Relaxed point defects in Sn2O3 (P21/c)

Each is one defect in a periodic cell, named by the atoms that it adds and removes. Nearby atoms may have rearranged, and its site needn't be the most stable one. Unless it was free, the lattice is the bulk crystal's, which may come from another functional.

One interstitial H atom (HO48Sn32, charge -1), loosely relaxed in r2SCAN+rVV10:
81
Lattice="1.1439 9.6172 -5.6286 -1.1439 9.6172 5.6286 9.9017 0 5.3499" pbc="T T T"
O 1.518 8.675 -4.771
Sn 2.052 7.19 -3.434
Sn 2.033 12.01 -3.422
O 2.607 5.75 -2.061
O 2.588 10.565 -2.06
O 0.946 8.135 -1.955
O 0.914 12.949 -1.955
Sn 4.466 9.617 -1.925
Sn 1.486 4.798 -0.614
Sn 1.471 9.609 -0.612
Sn 1.445 14.422 -0.617
O 3.363 3.919 -0.367
O 3.339 8.722 -0.384
O 3.305 13.524 -0.379
O 7.705 10.461 0.081
Sn 9.579 9.603 0.351
O 1.997 1.448 0.748
O 2.018 6.242 0.748
O 2.017 15.862 0.741
O 2.02 11.042 0.759
O 0.331 13.471 0.848
Sn 3.886 2.371 0.909
O 0.364 3.871 0.868
Sn 3.902 7.181 0.889
O 0.353 8.682 0.864
Sn 3.891 12.005 0.901
Sn 3.898 16.806 0.871
Sn 6.532 4.709 1.705
O 10.129 6.268 1.673
Sn 6.601 9.576 1.661
O 10.109 11.08 1.689
Sn 6.565 14.411 1.661
O 8.478 8.633 1.78
O 8.446 13.474 1.809
Sn 0.886 7.195 2.187
Sn 0.885 12.001 2.183
O 2.752 3.285 2.445
O 2.753 8.065 2.427
O 2.729 12.918 2.403
O 2.773 17.701 2.426
O 7.131 1.55 2.9
O 7.163 6.356 2.929
O 7.21 11.058 2.908
O 7.122 15.945 2.936
Sn 9.013 7.195 3.157
Sn 8.977 12.02 3.174
O 1.412 5.749 3.556
O 1.444 10.561 3.551
Sn 3.305 4.828 3.723
O -0.217 8.141 3.671
Sn 3.327 9.61 3.68
O -0.185 12.923 3.697
Sn 3.346 14.402 3.694
Sn 5.892 12.058 4.406
Sn 5.999 2.404 4.469
O 9.552 5.724 4.509
Sn 6.034 7.222 4.452
O 9.557 10.567 4.522
O 9.512 15.35 4.5
Sn 6.005 16.826 4.504
O 7.917 8.156 4.625
O 7.82 12.971 4.604
O 7.885 17.77 4.621
O 7.884 3.324 4.652
Sn 0.329 9.62 5.005
O 2.194 8.738 5.246
O 6.564 5.684 5.738
O 6.525 10.46 5.664
O 6.522 15.288 5.774
Sn 8.423 4.793 5.982
Sn 8.406 9.624 5.959
H 5.402 12.823 6.043
Sn 8.386 14.402 5.979
Sn 5.427 9.637 7.246
O 8.949 6.277 7.314
O 8.94 11.092 7.311
O 7.298 8.675 7.425
O 7.358 13.553 7.539
Sn 7.842 7.222 8.789
Sn 7.856 12.036 8.807
O 8.39 10.538 10.12

One interstitial H atom (HO48Sn32, atomic moments summing to 0.7 μB), relaxed in r2SCAN+rVV10:
81
Lattice="1.1439 9.6172 -5.6286 -1.1439 9.6172 5.6286 9.9017 0 5.3499" pbc="T T T"
O 1.509 8.667 -4.773
Sn 2.048 7.196 -3.431
Sn 2.037 12.004 -3.427
O 2.597 5.756 -2.057
O 2.589 10.564 -2.06
O 0.94 8.141 -1.954
O 0.929 12.949 -1.953
Sn 4.466 9.618 -1.925
Sn 1.477 4.799 -0.612
Sn 1.473 9.613 -0.613
Sn 1.466 14.423 -0.616
O 3.348 3.911 -0.373
O 3.341 8.722 -0.381
O 3.331 13.534 -0.383
O 7.705 10.471 0.099
Sn 9.576 9.599 0.354
O 1.992 1.436 0.744
O 2.022 6.241 0.752
O 2.02 11.049 0.754
O 0.348 13.471 0.849
O 2.018 15.86 0.75
Sn 3.872 2.351 0.887
O 0.363 3.866 0.866
Sn 3.899 7.185 0.888
O 0.363 8.675 0.864
Sn 3.894 12.001 0.887
Sn 3.896 16.807 0.882
Sn 6.586 9.573 1.647
Sn 6.586 4.775 1.684
O 10.119 6.266 1.691
O 10.107 11.074 1.694
Sn 6.577 14.405 1.669
O 8.463 8.64 1.793
O 8.453 13.464 1.811
Sn 0.898 7.194 2.193
Sn 0.894 12.002 2.191
O 2.763 3.267 2.433
O 2.768 8.078 2.432
O 2.754 12.898 2.424
O 2.77 17.7 2.43
O 7.124 1.546 2.91
O 7.142 6.348 2.935
O 7.174 11.088 2.916
O 7.129 15.943 2.935
Sn 9.009 7.208 3.171
Sn 8.999 12.02 3.173
O 1.436 5.753 3.561
O 1.444 10.56 3.559
Sn 3.316 4.811 3.697
O -0.21 8.135 3.672
Sn 3.322 9.619 3.694
O -0.199 12.937 3.682
Sn 3.319 14.419 3.701
Sn 5.995 11.983 4.439
Sn 6.004 2.41 4.482
O 9.542 5.728 4.507
Sn 6.014 7.222 4.483
O 9.542 10.555 4.518
O 9.526 15.344 4.501
Sn 6.006 16.833 4.488
O 7.885 3.339 4.635
O 7.895 8.16 4.625
O 7.839 12.965 4.611
O 7.883 17.775 4.615
Sn 0.324 9.61 5.005
O 2.198 8.733 5.247
O 6.56 5.676 5.744
O 6.541 10.475 5.728
H 5.132 12.981 5.832
O 6.557 15.308 5.765
Sn 8.427 4.792 5.986
Sn 8.425 9.604 5.982
Sn 8.416 14.41 5.983
O 8.959 6.272 7.317
Sn 5.429 9.602 7.3
O 8.952 11.084 7.317
O 7.307 8.662 7.433
O 7.329 13.494 7.471
Sn 7.853 7.212 8.795
Sn 7.857 12.025 8.806
O 8.387 10.534 10.125

One interstitial H atom (HO108Sn72, charge +1), relaxed in r2SCAN+rVV10:
181
Lattice="-12.1895 4.8086 5.9072 9.9017 9.6172 5.3499 -8.7578 4.8086 -10.9785" pbc="T T T"
O -9.687 6.308 -9.036
Sn -7.884 7.27 -8.741
O -5.989 8.075 -8.557
O -12.689 6.342 -7.778
O -7.302 5.749 -7.511
Sn -10.824 7.219 -7.541
Sn -5.412 4.808 -7.282
O -8.988 8.16 -7.283
Sn -5.446 9.644 -7.272
Sn -2.748 12.041 -6.494
O -10.268 5.742 -6.222
Sn -13.805 7.225 -6.213
O -10.272 10.555 -6.205
O -11.926 8.169 -6.088
Sn -8.428 4.828 -6.001
Sn -8.432 9.645 -5.963
O -6.561 3.954 -5.75
O -6.566 8.741 -5.745
O -17.616 8.777 -5.417
O -2.202 10.492 -5.247
O -13.247 10.488 -4.959
Sn -0.324 14.415 -5.005
O 1.545 13.528 -4.754
Sn -11.373 9.609 -4.723
O -7.885 6.274 -4.643
O -7.878 11.077 -4.61
Sn -6.004 7.204 -4.474
O -9.535 8.694 -4.49
Sn -6 12.021 -4.477
Sn -3.304 4.791 -3.671
Sn -3.323 9.612 -3.69
O 0.212 11.102 -3.683
Sn -3.32 14.412 -3.69
O -1.442 8.673 -3.559
O -1.432 13.481 -3.551
O -10.836 6.282 -3.397
Sn -14.354 9.592 -3.401
O -10.839 11.092 -3.392
Sn 2.054 12.01 -3.435
O -12.484 8.662 -3.269
O -12.504 13.463 -3.282
Sn -8.998 7.205 -3.169
Sn -8.998 12.019 -3.162
O -7.129 8.085 -2.927
O -7.126 12.899 -2.926
O -2.769 1.531 -2.426
O -2.768 6.345 -2.426
O -2.768 11.153 -2.433
Sn -0.9 7.233 -2.199
Sn -0.896 12.027 -2.191
O -13.813 6.34 -2.147
O 2.596 10.565 -2.082
O -13.819 11.144 -2.143
O 0.947 8.14 -1.961
O 0.944 12.958 -1.97
Sn -11.939 7.214 -1.909
Sn -11.944 12.024 -1.91
O -8.453 5.757 -1.81
O -8.457 10.571 -1.8
O -8.457 15.371 -1.817
Sn -6.575 4.819 -1.668
O -10.102 8.138 -1.676
Sn -6.58 9.63 -1.662
O -10.111 12.955 -1.687
Sn -6.575 14.438 -1.665
Sn -3.885 2.417 -0.865
O -0.372 5.739 -0.871
Sn -3.89 7.231 -0.874
O -0.359 10.547 -0.864
Sn -3.889 12.036 -0.876
O -1.99 3.339 -0.722
O -2.01 8.167 -0.741
O -2.011 12.977 -0.744
Sn 1.476 4.888 -0.634
O -11.408 5.736 -0.574
Sn -14.931 7.227 -0.593
Sn 1.479 9.624 -0.629
O -11.406 10.544 -0.575
Sn -14.932 12.031 -0.579
O -11.419 15.35 -0.594
O -13.052 8.162 -0.452
O -13.059 12.973 -0.461
Sn -9.57 4.81 -0.358
O 3.354 8.745 -0.39
Sn -9.574 14.438 -0.361
Sn -9.569 9.621 -0.348
O -7.698 3.934 -0.113
O -7.7 8.743 -0.103
O -7.703 13.562 -0.111
O -3.343 5.677 0.38
O -3.34 10.49 0.381
O -3.339 15.3 0.387
Sn -1.473 4.806 0.625
Sn -1.468 9.612 0.621
Sn -1.467 14.417 0.621
O 2.03 6.287 0.738
O -14.383 10.482 0.673
O 2.021 11.073 0.727
O 0.371 8.688 0.849
O 0.375 13.502 0.839
O 0.389 3.914 0.869
Sn 3.914 7.224 0.886
Sn -12.51 9.611 0.904
Sn 3.894 12.014 0.859
Sn -12.518 14.426 0.898
O -9.026 6.253 1.008
O -9.026 11.07 1.009
O -9.038 15.894 0.997
Sn -7.148 7.192 1.143
Sn -7.148 12.013 1.139
O -10.678 13.507 1.124
O -10.672 8.691 1.163
Sn -7.152 16.808 1.156
Sn -4.47 4.797 1.934
Sn -4.463 9.604 1.93
O -0.934 11.092 1.949
Sn -4.459 14.412 1.939
O -0.932 6.284 1.951
O -2.589 3.859 2.075
O -2.586 8.662 2.07
O -2.583 13.472 2.073
O -11.984 6.286 2.235
Sn 0.904 7.221 2.188
O -11.981 11.095 2.234
Sn 0.903 12.02 2.176
O 2.779 8.094 2.432
O -13.594 8.677 2.387
Sn -10.146 12.028 2.446
O 2.777 12.897 2.415
Sn -10.14 7.184 2.459
O -8.271 8.051 2.725
O -8.271 12.893 2.699
O -8.26 17.7 2.71
O -3.922 6.337 3.198
O -3.915 11.144 3.197
Sn -2.046 7.215 3.428
Sn -2.042 12.023 3.432
O 1.438 5.759 3.542
O 1.444 10.57 3.537
Sn -13.087 7.206 3.72
O -0.209 8.14 3.664
Sn 3.324 9.643 3.688
O -0.204 12.951 3.661
O -9.63 5.698 3.798
O -9.608 10.56 3.795
Sn -7.721 9.639 3.925
Sn -7.732 4.803 3.958
Sn -7.714 14.432 3.96
O -11.183 8.036 4.09
O 7.903 8.147 4.607
Sn -5.036 12.032 4.745
Sn -5.036 7.215 4.752
O -1.51 10.541 4.764
O -3.168 8.158 4.877
O -3.16 12.968 4.885
O -12.553 5.692 5.021
Sn 0.33 9.619 4.986
Sn -10.747 4.689 5.201
O 2.202 8.744 5.232
O -8.823 8.793 5.535
H -10.6 7.076 5.653
O 6.569 10.487 5.738
O -4.499 10.476 6.005
O -4.481 15.302 6.018
Sn -2.621 9.59 6.237
Sn -2.616 14.41 6.246
O 0.889 11.057 6.341
O -10.288 6.47 6.382
O -0.776 8.682 6.473
Sn 2.761 12.011 6.496
O -0.778 13.486 6.477
Sn -8.169 7.333 6.814
Sn -5.613 9.591 7.546
O -2.095 11.065 7.559
Sn -5.61 14.42 7.564
O -3.736 13.464 7.699
Sn -0.245 11.974 7.77
O 1.62 12.873 8.057
O -5.091 11.127 8.817
Sn -3.218 11.988 9.034
O -1.366 12.876 9.256
